Relaxed structures: MnTi on amorphous ZrO2

The learned potential PET-MAD made the oxide and the electrode by melting and quenching. DFT then relaxed the atoms toward forces of 0.1 eV/Å.

A periodic stack of oxide and electrode (Mn41O84Ti41Zr42), relaxed in r2SCAN:
208
Lattice="10.5 0 0 0 10.5 0 0 0 24.8389" pbc="T T T"
Zr 3.522 9.782 0.021
Zr 0.985 6.254 0.258
O 5.512 10.441 0.269
O 8 8.133 0.531
Zr 9.471 9.644 0.456
Zr 10.076 2.78 0.903
O 4.548 8.198 0.917
O 0.103 0.764 1.214
O 3.162 1.029 1.183
O 5.4 2.576 1.222
Zr 6.812 0.897 1.275
O 0.103 7.93 1.339
O 8.117 2.872 1.43
O 0.482 4.541 1.359
Zr 6.65 4.439 1.592
O 4.902 5.899 1.83
O 3.08 3.466 1.92
O 7.842 5.939 2.007
O 2.458 9.201 2.014
O 8.176 9.937 2.081
O 2.193 6.399 2.227
Zr 1.731 0.579 2.498
Zr 7.709 7.84 2.542
Zr 4.076 7.58 2.712
O 0.612 2.595 3.132
Zr 1.74 4.418 3.097
Zr 4.506 2.496 3.202
Zr 0.939 7.86 3.203
O 6.008 0.936 3.254
O 6.041 3.915 3.461
O 5.9 8.115 3.477
O 9.312 7.894 3.883
O 3.023 1.079 4.041
O 0.827 9.841 3.971
O 3.306 3.984 4.36
O 0.839 5.915 4.378
O 2.741 8.099 4.357
O 8.758 0.84 4.66
O 8.847 3.974 4.717
O 7.268 6.179 4.875
Zr 10.128 2.317 5.065
Zr 6.514 0.741 5.245
O 5.085 2.339 5.265
Zr 9.305 5.96 5.301
Zr 9.6 9.591 5.354
Zr 6.588 4.198 5.482
Zr 2.566 10.263 5.623
Zr 6.184 7.766 5.747
O 7.525 9.441 5.784
O 4.942 9.842 5.839
O 1.34 2.987 5.927
O 4.392 6.665 5.92
Zr 2.26 6.867 6.091
O 0.227 7.774 6.073
O 0.549 0.338 6.288
O 7.388 2.406 6.279
Zr 3.387 3.162 6.252
Mn 8.888 3.662 6.708
O 2.414 4.982 6.947
O 3.092 1.207 6.959
O 2.779 8.787 7.027
O 5.151 4.179 7.096
Ti 0.63 4.005 7.528
Ti 4.837 6.071 7.749
Ti 7.843 9.583 7.814
Ti 9.78 7.653 7.852
Ti 4.841 9.441 7.891
Ti 7.714 1.907 8.138
Ti 8.46 5.174 8.13
Ti 10.362 0.342 8.208
Mn 6.721 7.418 8.178
Mn 2.369 5.819 8.708
Ti 2.189 8.208 8.799
Ti 2.819 1.358 8.944
Ti 5.531 3.443 9.027
Mn 9.808 2.668 9.187
Mn 5.831 0.782 9.317
Mn 0.196 6.066 9.398
Mn 10.235 8.85 9.819
Mn 3.776 4.963 10.079
Ti 6.984 6.024 10.086
Mn 4.027 10.244 10.052
Ti 1.421 3.511 10.339
Mn 9.512 4.535 10.333
Ti 6.764 9.023 10.251
Mn 1.667 9.958 10.256
Ti 4.459 7.293 10.391
Ti 8.489 0.854 10.545
Mn 7.616 3.39 10.479
Mn 3.793 2.845 10.744
Mn 0.444 0.928 11.112
Ti 1.717 6.659 11.166
Mn 8.854 9.238 11.52
Ti 5.791 1.65 11.578
Ti 9.356 6.956 11.568
Mn 2.726 8.661 11.689
Ti 5.633 4.623 11.865
Ti 2.848 0.876 12.102
Ti 9.772 2.657 12.327
Mn 8.1 4.752 12.332
Mn 3.164 4.983 12.273
Ti 4.939 9.471 12.262
Mn 1.887 3.061 12.622
Ti 6.677 7.242 12.622
Ti 0.538 9.267 12.596
Ti 0.309 4.95 12.772
Mn 7.086 10.114 12.759
Mn 3.715 7.213 12.977
Mn 9.142 0.461 13.197
Mn 7.343 2.443 13.233
Mn 0.825 0.904 13.813
Ti 4.431 3.218 13.832
Mn 8.502 8.435 13.919
Mn 5.116 0.722 14.146
Mn 4.912 5.905 14.127
Mn 8.748 6.295 14.135
Ti 1.268 7.011 14.248
Mn 6.704 4.79 14.251
Ti 2.949 9.242 14.311
Mn 8.894 3.89 14.519
Mn 2.723 5.071 14.489
Mn 5.681 8.527 14.48
Mn 3.071 1.254 14.58
Ti 1 3.159 14.84
Ti 7.383 0.091 15.079
Mn 9.231 1.839 15.06
Ti 10.214 9.8 15.373
Mn 0.004 5.263 15.535
Mn 6.864 6.992 15.545
Mn 3.789 7.305 15.633
Ti 6.578 2.65 15.784
Mn 2.18 0.122 16.145
Ti 9.592 7.369 16.31
Ti 4.827 9.93 16.311
Ti 3.245 2.804 16.444
Ti 4.961 4.976 16.364
Ti 7.953 4.967 16.592
Mn 7.626 8.807 16.55
Ti 2.034 5.354 16.762
Mn 8.674 1.015 16.923
Ti 2.037 8.393 16.865
Mn 10.083 3.589 17.002
Ti 0.536 1.452 17.081
O 6.529 3.79 17.542
O 10.484 7.709 18.069
O 5.019 0.034 18.162
O 4.777 5.675 18.283
Zr 6.489 6.916 18.33
O 6.983 8.841 18.323
O 3.263 2.395 18.43
Zr 3.08 0.29 18.616
O 7.905 1.589 18.615
O 8.124 5.65 18.612
O 1.702 5.47 18.741
O 2.369 8.777 18.891
Zr 0.212 9.596 18.884
O 0.97 1.137 19.046
Zr 4.838 3.654 18.977
O 10.115 3.787 18.977
Zr 10.187 5.912 19.008
Zr 3.305 6.872 19.194
Zr 8.007 3.493 19.3
Zr 6.793 0.099 19.426
Zr 1.618 3.159 19.581
O 8.891 9.681 19.636
O 5.132 7.524 19.947
O 5.567 1.962 19.986
O 3.335 4.337 20.243
O 6.338 4.425 20.321
O 9.851 6.164 20.909
O 2.775 1.441 21.026
O 0.616 9.143 21.018
O 5.367 10.074 21.049
O 2.568 6.943 21.111
O 8.724 3.337 21.291
O 7.718 0.555 21.378
O 1.095 3.708 21.603
Zr 9.166 9.609 21.631
Zr 4.752 1.377 21.783
Zr 5.393 8.155 21.853
O 7.524 8.314 21.856
Zr 2.741 5 22.166
O 10.129 0.861 22.347
Zr 6.027 4.458 22.367
Zr 9.832 4.837 22.434
O 4.611 5.984 22.39
Zr 1.748 8.187 22.532
O 7.758 5.427 22.618
Zr 8.344 1.916 22.733
O 4.037 3.42 22.69
Zr 1.576 1.313 22.764
O 6.353 2.438 22.777
O 3.742 8.874 22.789
O 1.111 6.085 22.954
O 9.714 8.621 23.426
O 3.665 1.085 23.546
Zr 8.051 7.229 23.595
O 6.02 7.456 23.727
O 1.609 10.02 23.714
O 9.517 3.235 23.85
O 9.601 5.973 24.239
O 1.566 2.537 24.347
O 2.933 4.978 24.418
O 8.283 0.648 24.495
O 5.843 4.772 24.534
O 2.443 7.591 24.469
Zr 4.502 6.411 24.679
Zr 3.58 2.876 24.81

A periodic stack of oxide and electrode (Mn41O84Ti41Zr42), relaxed in r2SCAN:
208
Lattice="10.5 0 0 0 10.5 0 0 0 25.0149" pbc="T T T"
O 8.456 7.381 0.025
O 5.693 9.993 0.1
Zr 2.077 3.638 0.338
Zr 7.078 1.035 0.453
O 3.112 1.722 0.631
Zr 9.471 3.425 0.954
O 0.481 4.976 1.148
Zr 9.276 9.016 1.184
O 3.283 7.019 1.34
O 0.401 7.545 1.43
O 0.539 2.459 1.768
O 6.032 5.318 1.795
O 8.566 5.259 1.761
Zr 2.168 8.79 1.788
O 8.277 0.212 1.964
O 3.37 3.903 2.016
O 0.499 10.027 1.97
O 5.761 1.543 2.156
O 7.886 2.845 2.166
O 3.344 10.364 2.509
Zr 4.257 5.697 2.598
Zr 3.841 1.859 2.661
O 8.498 7.854 2.673
Zr 10.182 6.157 2.87
Zr 0.523 1.121 3.294
Zr 7.311 4.584 3.347
Zr 7.429 1.057 3.638
O 6.199 9.749 3.591
O 1.581 5.698 3.718
O 4.796 7.246 3.823
O 2.495 8.409 3.761
O 2.081 2.283 3.966
O 9.397 1.834 4.116
O 5.179 4.582 4.204
O 9.313 4.851 4.249
Zr 7.454 8.389 4.367
Zr 4.306 9.419 4.407
O 10.225 7.43 4.601
O 8.674 9.957 4.554
O 4.311 1.086 4.657
O 7.25 3.065 4.707
O 7.269 6.255 4.837
O 0.936 0.061 5.104
Zr 1.855 4.205 5.23
Zr 1.673 7.315 5.223
O 6.799 0.947 5.726
Zr 5.221 6.269 5.695
Zr 5.476 2.648 5.77
O 3.124 5.969 5.833
O 5.636 8.402 5.816
Zr 8.984 2.648 5.976
O 3.434 3.163 6.028
Zr 9.136 6.152 6.102
Zr 2.47 1.173 6.164
O 0.616 2.851 6.179
O 3.276 9.584 6.22
Zr 9.958 9.649 6.211
O 0.662 5.609 6.316
O 8.462 8.13 6.35
O 8.719 4.386 6.925
O 9.165 0.871 7.006
O 5.611 4.51 7.012
O 0.902 8.143 7.043
Ti 7.118 0.902 7.6
Ti 5.179 8.848 7.759
Ti 3.744 3.866 7.917
Ti 2.108 6.27 7.913
Ti 0.95 3.557 8.105
Mn 7.671 8.062 8.086
Ti 2.375 9.303 8.053
Mn 6.11 2.865 8.306
Ti 6.045 5.916 8.413
Mn 4.344 1.45 8.598
Ti 10.062 0.911 8.832
Mn 2.033 1.186 8.87
Ti 8.578 4.161 8.851
Ti 10.467 7.998 8.872
Mn 4.034 7.21 9.065
Mn 8.376 6.795 9.521
Mn 2.521 3.152 9.912
Ti 5.786 0.367 10.046
Ti 8.367 9.404 10.045
Mn 10.276 2.977 10.078
Mn 3.615 9.502 10.113
Mn 0.863 9.964 10.248
Mn 6.763 4.948 10.286
Mn 1.974 7.686 10.329
Ti 0.277 5.424 10.399
Ti 3.181 5.429 10.438
Ti 5.87 8.051 10.418
Ti 5.1 3.151 10.461
Ti 7.878 2.126 10.79
Mn 3.611 1.048 11.092
Mn 10.311 7.794 11.357
Mn 9.721 0.265 11.519
Mn 8.388 4.595 11.484
Ti 1.355 1.746 11.585
Mn 5.287 5.77 11.724
Ti 7.805 6.907 11.882
Mn 3.98 7.607 11.859
Mn 1.397 4.186 12.252
Ti 1.851 9.391 12.324
Mn 4.62 9.77 12.358
Ti 7.212 10.239 12.429
Mn 5.431 1.646 12.484
Ti 3.655 3.621 12.608
Mn 6.474 4.025 12.641
Ti 9.813 3.316 12.732
Mn 10.146 6.211 12.702
Ti 2.118 6.564 13.024
Ti 9.305 8.635 13.536
Ti 10.317 0.669 13.823
Ti 2.995 0.988 13.859
Ti 7.516 2.121 13.99
Ti 6.113 8.208 13.963
Ti 4.867 5.798 14.122
Ti 8.326 5.446 14.206
Mn 3.64 8.617 14.195
Mn 1.304 2.668 14.27
Mn 5.332 0.281 14.449
Mn 4.953 2.888 14.571
Mn 0.533 4.968 14.561
Mn 1.526 9.157 14.661
Mn 2.77 4.276 14.765
Mn 7.428 10.103 15.034
Mn 0.11 7.165 15.061
Mn 6.673 4.06 15.217
Mn 9.722 3.025 15.376
Mn 2.27 6.462 15.648
Mn 1.032 0.956 15.949
Mn 9.678 9.631 15.858
Mn 8.724 1.174 16.043
Mn 6.521 5.934 15.991
Mn 3.479 2.099 16.236
Ti 8.034 7.943 16.183
Ti 4.422 7.533 16.272
Ti 3.72 10.225 16.303
Ti 5.912 1.771 16.603
Ti 4.381 4.646 16.648
Ti 9.782 5.585 16.606
Ti 1.36 3.59 16.767
Ti 1.151 8.948 16.873
Ti 8.03 3.407 17.178
O 4.463 8.991 17.677
Mn 2.043 1.328 17.796
Ti 9.948 1.206 18.018
O 0.561 4.963 18.009
O 7.649 8.403 18.078
Zr 2.247 6.263 18.333
O 6.187 2.848 18.392
O 3.649 4.695 18.474
Zr 6.199 9.751 18.457
O 1.06 8.149 18.735
O 8.99 2.873 18.966
Zr 9.502 8.236 18.96
Zr 4.064 2.806 19.105
Zr 2.772 9.481 19.34
O 9.508 10.349 19.336
O 2.937 1.077 19.637
O 3.377 7.461 19.633
O 9.194 6.217 19.661
Zr 10.389 4.433 19.916
O 7.016 0.458 19.991
Zr 7.247 2.793 20.201
O 4.77 9.573 20.248
O 1.522 5.579 20.323
O 6.292 7.106 20.297
O 5.329 2.128 20.928
O 6.313 4.41 21.046
O 1.627 9.777 21.021
O 3.166 3.367 21.056
Zr 7.668 6.001 21.148
O 9.469 8.496 21.124
Zr 8.821 0.017 21.221
Zr 4.587 7.456 21.191
Zr 1.875 1.548 21.337
O 8.787 4.164 21.28
O 0.716 3.417 21.616
Zr 5.57 0.27 21.696
O 7.948 1.815 21.893
O 10.391 1.044 22.105
Zr 2.19 5.064 22.197
Zr 0.759 8.222 22.157
O 7.21 9.672 22.235
O 4.259 5.649 22.32
O 2.619 7.408 22.375
O 3.363 0.724 22.521
Zr 4.961 3.536 22.567
O 0.257 6.178 22.562
Zr 9.495 2.896 22.84
O 7.303 6.726 22.925
O 4.903 8.724 22.86
O 5.57 1.507 23.591
O 3.162 3.555 23.599
Zr 6.858 8.556 23.929
O 6.164 4.219 24.012
O 0.214 8.411 24
O 8.996 4.777 24.247
O 0.472 3.077 24.272
O 2.114 5.722 24.331
Zr 3.646 7.249 24.274
Zr 3.949 0.381 24.43
O 8.491 2.197 24.585
Zr 10.424 6.345 24.56
O 8.208 9.928 24.669
O 5.594 7.073 24.827
O 2.931 9.113 24.872
Zr 7.123 5.623 24.986

A periodic stack of oxide and electrode (Mn41O84Ti41Zr42), relaxed in r2SCAN:
208
Lattice="10.5 0 0 0 10.5 0 0 0 25.0735" pbc="T T T"
O 2.762 2.244 0.106
O 5.443 5.453 0.168
Zr 7.395 9.497 0.153
Zr 7.382 2.315 0.312
O 9.301 3.4 0.272
Zr 3.751 4.2 0.269
O 5.293 2.542 0.353
O 1.543 8.332 0.504
O 8.509 0.708 0.838
O 0.71 0.869 0.866
O 9.469 8.944 0.905
O 6.022 0.3 1.235
O 2.746 5.754 1.182
O 7.818 5.966 1.224
O 3.283 10.463 1.425
O 10.462 5.987 1.588
Zr 5.759 6.813 1.605
O 1.084 3.448 1.739
O 4.412 8.256 1.877
O 7.147 8.386 1.932
O 7.328 3.189 2.117
Zr 2.312 1.724 2.26
Zr 9.462 4.062 2.299
Zr 9.841 0.102 2.393
O 3.76 3.632 2.411
Zr 9.029 7.298 2.381
Zr 2.295 8.689 2.398
Zr 5.213 9.918 3.012
Zr 2.176 4.992 3.091
O 0.125 8.544 3.122
O 1.416 0.061 3.223
O 9.722 2.143 3.175
Zr 5.645 2.761 3.295
O 5.685 6.105 3.411
O 4.064 1.219 3.46
O 8.521 5.401 3.52
O 2.269 6.991 3.528
O 6.458 0.972 3.908
O 0.349 4.542 4.053
O 3.552 9.27 4.102
O 8.935 10.259 4.144
O 1.897 2.314 4.252
O 6.33 8.913 4.428
O 8.714 7.551 4.543
O 6.192 3.576 4.888
Zr 6.651 6.952 4.916
Zr 0.039 2.365 5.071
O 3.007 5.092 5.064
Zr 2.7 0.417 5.155
Zr 10.27 9.003 5.237
Zr 9.574 5.683 5.33
Zr 7.247 0.023 5.505
Zr 3.003 7.258 5.59
O 0.369 0.531 5.869
O 0.479 7.048 5.863
O 9.305 3.749 6.017
O 1.829 9.101 5.958
O 5.027 7.233 6.104
O 3.713 1.815 6.313
O 8.321 1.533 6.51
O 7.532 5.782 6.458
O 8.681 9.297 6.617
Zr 7.26 3.458 6.679
O 1.259 2.866 6.812
Zr 3.126 3.961 6.762
O 5.19 4.097 7.326
Ti 4.825 0.779 7.535
Mn 4.816 8.8 7.474
Ti 9.525 0.321 7.726
Ti 10.373 3.934 7.824
Ti 0.753 6.562 7.768
Ti 5.331 6.052 7.86
Ti 2.333 9.118 7.975
Ti 7.233 9.163 8.145
Mn 3.002 6.645 8.268
Mn 7.399 1.388 8.38
Ti 1.748 1.71 8.499
Ti 8.199 5.966 8.48
Ti 5.489 3.162 9.145
Mn 1.961 4.77 9.195
Mn 3.52 0.196 9.456
Ti 8.248 3.564 9.691
Ti 4.396 8.206 9.719
Mn 5.965 10.393 9.744
Mn 9.794 1.521 9.913
Ti 9.724 8.037 9.883
Mn 0.614 10.124 9.863
Mn 0.528 3.195 10.033
Mn 4.015 5.328 10.003
Mn 10.391 5.409 10.039
Mn 8.404 10.063 10.014
Mn 3.134 2.954 10.074
Mn 6.269 5.269 10.239
Ti 6.848 7.775 10.517
Ti 1.875 7.245 10.552
Mn 7.507 1.575 10.907
Mn 2.505 9.647 11.016
Ti 4.778 1.227 11.405
Ti 1.563 1.441 11.543
Ti 8.414 5.786 11.506
Mn 4.774 3.888 11.772
Ti 1.847 4.499 11.924
Mn 9.389 0.332 12.002
Mn 6.952 3.409 11.952
Ti 4.333 6.364 12.036
Mn 8.703 8.432 12.012
Mn 5.078 9.069 11.963
Mn 7.034 10.143 12.041
Mn 10.449 6.416 12.094
Ti 9.671 3.156 12.237
Ti 0.543 9.136 12.585
Mn 3.336 2.732 12.813
Mn 3.26 8.534 12.788
Mn 6.579 5.62 12.961
Mn 6.811 7.725 13.199
Ti 1.668 6.865 13.516
Ti 2.954 0.304 13.751
Mn 10.476 0.894 13.838
Ti 7.692 1.559 13.756
Mn 5.202 1.514 13.891
Mn 1.329 2.604 14.039
Mn 8.086 4.343 14.019
Mn 8.548 9.561 14.117
Mn 0.251 4.834 14.188
Ti 5.736 9.803 14.23
Ti 5.412 3.729 14.299
Ti 9.21 7.044 14.285
Ti 4.707 7.062 14.547
Ti 2.788 4.787 14.631
Mn 9.649 2.842 15.05
Mn 2.413 8.742 15.126
Mn 0.254 8.96 15.099
Mn 3.096 2.557 15.321
Ti 6.826 5.769 15.657
Mn 7.307 8.269 15.724
Ti 9.238 0.508 16.004
Mn 4.382 9.133 16.168
Ti 1.733 0.104 16.325
Ti 4.435 1.171 16.304
Ti 9.411 5.013 16.262
Ti 1.258 6.729 16.328
Ti 7.262 3.06 16.365
Mn 3.692 6.924 16.639
Ti 0.653 2.745 16.707
Mn 9.353 8.735 16.682
Ti 4.396 4.599 16.85
Ti 6.628 9.992 16.988
O 0.038 5.842 17.583
Ti 5.767 7.414 17.811
O 4.453 1.075 18.319
O 6.781 3.018 18.269
O 1.885 10.222 18.294
O 9.944 8.505 18.539
O 0.143 2.421 18.578
Zr 3.848 9.589 18.592
O 4.083 4.251 18.692
O 6.279 9.443 18.804
Zr 0.055 0.233 18.858
Zr 3.207 6.146 19.144
Zr 7.49 4.741 19.203
Zr 5.07 2.591 19.434
Zr 0.169 6.611 19.451
O 6.936 6.732 19.476
O 4.523 7.731 19.497
Zr 8.061 8.748 19.532
O 9.391 4.844 19.764
Zr 0.188 3.251 20.425
O 1.474 4.968 20.36
O 1.79 7.671 20.391
O 8.978 10.408 20.362
O 0.912 1.134 20.606
O 6.259 3.977 20.725
O 9.327 7.507 20.821
O 6.01 1.301 20.946
O 3.552 10.168 20.927
O 3.688 2.772 21.024
O 4.071 5.705 21.109
Zr 5.688 6.897 21.241
O 9.067 2.71 21.422
O 6.958 8.778 21.46
Zr 2.504 1.248 21.827
Zr 8.775 0.934 22.145
Zr 2.416 8.327 22.141
Zr 5.412 10.084 22.06
Zr 2.665 4.685 22.211
O 1.369 3.016 22.325
O 4.472 8.174 22.271
Zr 5.749 2.84 22.422
O 7.219 6.185 22.375
Zr 8.804 7.688 22.722
O 4.356 1.242 23.005
O 2.386 6.537 23.131
O 0.413 8.114 23.229
O 2.068 10.152 23.216
O 7.115 1.238 23.304
O 4.23 4.011 23.308
O 10.335 1.208 23.504
O 8.854 9.642 23.47
O 7.079 3.681 23.774
O 9.548 6.084 23.91
O 5.567 9.739 24.085
O 1.693 4.503 24.304
Zr 7.561 5.536 24.357
O 7.345 7.671 24.365
Zr 0.294 9.824 24.423
Zr 0.689 2.714 24.715
Zr 0.995 6.469 24.802
Zr 4.42 0.707 25.026

A periodic stack of oxide and electrode (Mn41O84Ti41Zr42), relaxed in r2SCAN:
208
Lattice="10.5 0 0 0 10.5 0 0 0 24.7919" pbc="T T T"
Zr 7.334 8.902 0.041
Zr 3.562 9.629 0.048
O 8.247 0.247 0.208
O 6.253 4.041 0.239
Zr 7.837 5.5 0.301
O 8.788 3.331 0.426
Zr 4.296 6.177 0.502
Zr 7.148 2.051 0.551
O 2.127 6.493 0.765
O 0.109 1.618 1.149
O 8.686 7.44 1.119
O 4.157 8.108 1.313
O 0.007 9.388 1.385
O 0.642 4.177 1.496
O 2.779 0.072 1.607
O 3.624 4.596 1.757
O 5.538 1.77 1.877
O 6.579 9.301 2.013
O 5.887 6.303 2.089
O 8.268 4.825 2.275
O 8.016 1.825 2.477
Zr 9.568 3.202 2.513
Zr 1.123 0.5 2.583
Zr 1.827 5.406 2.607
Zr 9.541 8.251 2.919
Zr 4.218 2.832 3.035
O 0.654 7.06 2.983
Zr 5.154 7.96 3.053
Zr 6.642 0.533 3.393
O 2.348 2.043 3.439
Zr 6.974 5.384 3.702
O 3.347 7.061 3.705
O 10.351 1.765 3.897
O 5.335 4.202 3.977
O 0.114 4.39 4.04
O 0.575 9.57 3.98
O 8.32 6.997 4.06
O 8.391 9.621 4.105
O 4.957 1.347 4.348
O 2.718 4.465 4.392
O 5.73 9.384 4.441
O 5.828 6.773 4.84
Zr 1.878 8.095 4.877
Zr 1.284 2.988 5.063
O 7.949 4.279 5.108
O 7.526 1.265 5.205
Zr 9.438 0.553 5.478
Zr 4.205 5.485 5.472
Zr 7.424 8.337 5.572
O 2.953 9.763 5.558
O 0.319 7.067 5.656
Zr 9.594 5.351 5.857
Zr 4.763 0.08 6.092
O 3.004 6.888 6.288
O 0.746 1.358 6.355
Zr 7.261 2.902 6.564
O 0.563 4.081 6.735
O 5.455 4.326 6.666
O 8.301 6.85 6.651
O 8.968 9.405 6.725
O 6.022 9.096 6.893
O 5.582 1.731 7.104
Ti 1.885 10.381 7.142
Ti 10.468 8.128 7.271
Ti 10.043 2.5 7.691
Ti 4.287 3.148 8.03
Mn 6.004 5.224 8.239
Ti 2.709 6.992 8.182
Ti 8.623 6.473 8.533
Ti 0.659 4.98 8.573
Ti 5.743 8.32 8.677
Ti 9.108 10.048 8.74
Mn 3.507 0.325 8.882
Ti 5.962 0.966 8.918
Mn 8.42 3.962 8.935
Mn 1.269 9.185 9.132
Ti 1.912 2.082 9.364
Mn 4.436 5.995 9.473
Mn 8.293 1.65 9.58
Mn 3.652 8.746 9.669
Mn 2.855 4.502 9.803
Mn 0.227 7.39 9.937
Ti 6.21 3.721 10.032
Mn 10.298 3.528 10.12
Mn 6.955 6.257 10.085
Mn 7.075 9.736 10.163
Mn 10.492 0.978 10.409
Mn 9.371 5.578 10.706
Ti 4.156 2.056 10.921
Mn 4.919 9.975 10.945
Ti 8.454 8.046 11.034
Ti 2.403 7.292 11.13
Mn 1.422 5.121 11.345
Ti 2.328 10.419 11.279
Mn 6.583 1.347 11.402
Mn 0.188 9.2 11.412
Mn 8.737 0.124 11.543
Ti 5.528 7.338 11.525
Ti 8.728 2.801 11.747
Ti 4.041 4.85 11.909
Mn 7.189 5.038 11.958
Ti 1.409 2.823 12.151
Mn 6.797 9.546 12.522
Mn 6.096 3.2 12.612
Mn 9.84 4.741 12.614
Ti 0.138 6.98 12.751
Ti 0.041 0.652 13.121
Ti 4.006 8.717 13.134
Ti 5.076 0.874 13.342
Mn 1.446 8.834 13.455
Mn 3.085 6.493 13.579
Ti 7.686 6.815 13.551
Mn 5.575 5.329 13.778
Ti 7.724 1.293 13.879
Ti 2.529 0.509 14.047
Ti 9.1 9.177 14.048
Mn 9.815 2.953 14.168
Mn 7.89 4.126 14.178
Ti 1.495 4.877 14.193
Ti 3.701 3.193 14.266
Mn 6.409 9.369 14.517
Mn 5.289 7.272 14.764
Mn 9.425 5.622 14.907
Mn 5.986 3.209 15.053
Mn 1.338 2.174 15.151
Mn 0.047 7.569 15.29
Mn 9.643 1.071 15.492
Mn 4.218 9.838 15.486
Mn 3.895 5.14 15.621
Mn 7.852 7.891 15.709
Mn 5.669 1.047 15.758
Ti 2.926 7.826 15.782
Ti 0.856 9.858 15.9
Mn 7.772 0.06 16.158
Ti 10.406 3.813 16.233
Ti 6.461 5.892 16.331
Ti 7.917 2.677 16.552
Ti 3.185 1.383 16.692
Mn 2.467 3.865 16.701
Ti 1.269 6.008 16.918
Ti 5.78 8.887 16.962
Ti 5.209 3.211 17.249
Ti 9.145 6.465 17.223
Ti 9.036 9.142 17.36
O 9.499 3.218 17.852
O 2.495 7.41 17.864
O 5.606 7.088 18.029
O 0.362 9.853 17.981
Zr 3.948 5.908 18.136
Zr 0.205 1.412 18.28
O 7.765 5.708 18.339
O 2.443 0.93 18.45
O 6.899 2.715 18.351
O 2.192 4.723 18.581
O 0.087 6.412 18.725
Zr 7.242 0.63 18.788
O 5.853 9.471 18.918
O 4.751 4.175 19.083
Zr 0.906 8.235 19.053
Zr 0.121 4.381 19.216
Zr 3.071 2.849 19.326
Zr 7.224 7.584 19.287
O 8.445 9.274 19.433
Zr 4.001 10.245 19.393
Zr 6.75 4.453 19.609
O 9.079 1.378 19.713
O 1.02 2.62 19.825
O 2.519 9.11 20.02
O 8.772 4.244 20.448
O 3.934 1.293 20.729
O 6.081 6.196 20.686
O 7.046 0.517 21.037
O 0.673 5.22 21.121
O 8.537 7.165 21.12
O 0.345 8.758 21.072
O 6.535 3.193 21.195
O 3.154 3.7 21.286
O 3.377 6.904 21.282
O 4.755 9.158 21.357
Zr 8.452 2.166 21.526
Zr 8.851 9.241 21.556
Zr 9.338 5.504 22.051
Zr 2.375 8.606 22.065
Zr 2.417 5.369 22.175
Zr 5.397 7.372 22.275
Zr 5.543 0.308 22.417
O 9.407 0.504 22.453
Zr 2.768 2.074 22.534
O 9.705 3.372 22.671
O 6.933 8.962 22.689
O 3.27 0.003 22.895
Zr 5.841 3.83 22.99
O 7.519 5.085 23.023
O 1.263 6.967 22.96
O 7.066 1.985 23.294
O 4.542 2.215 23.336
O 4.466 5.408 23.288
O 1.078 1.509 23.595
O 2.042 3.897 23.605
O 3.823 7.914 23.607
O 9.37 8.673 23.696
O 1.467 9.212 24.08
O 9.783 5.704 24.169
Zr 10.25 0.044 24.333
Zr 0.284 3.27 24.39
O 6.326 7.017 24.396
O 5.512 10.195 24.412
Zr 0.421 7.446 24.746
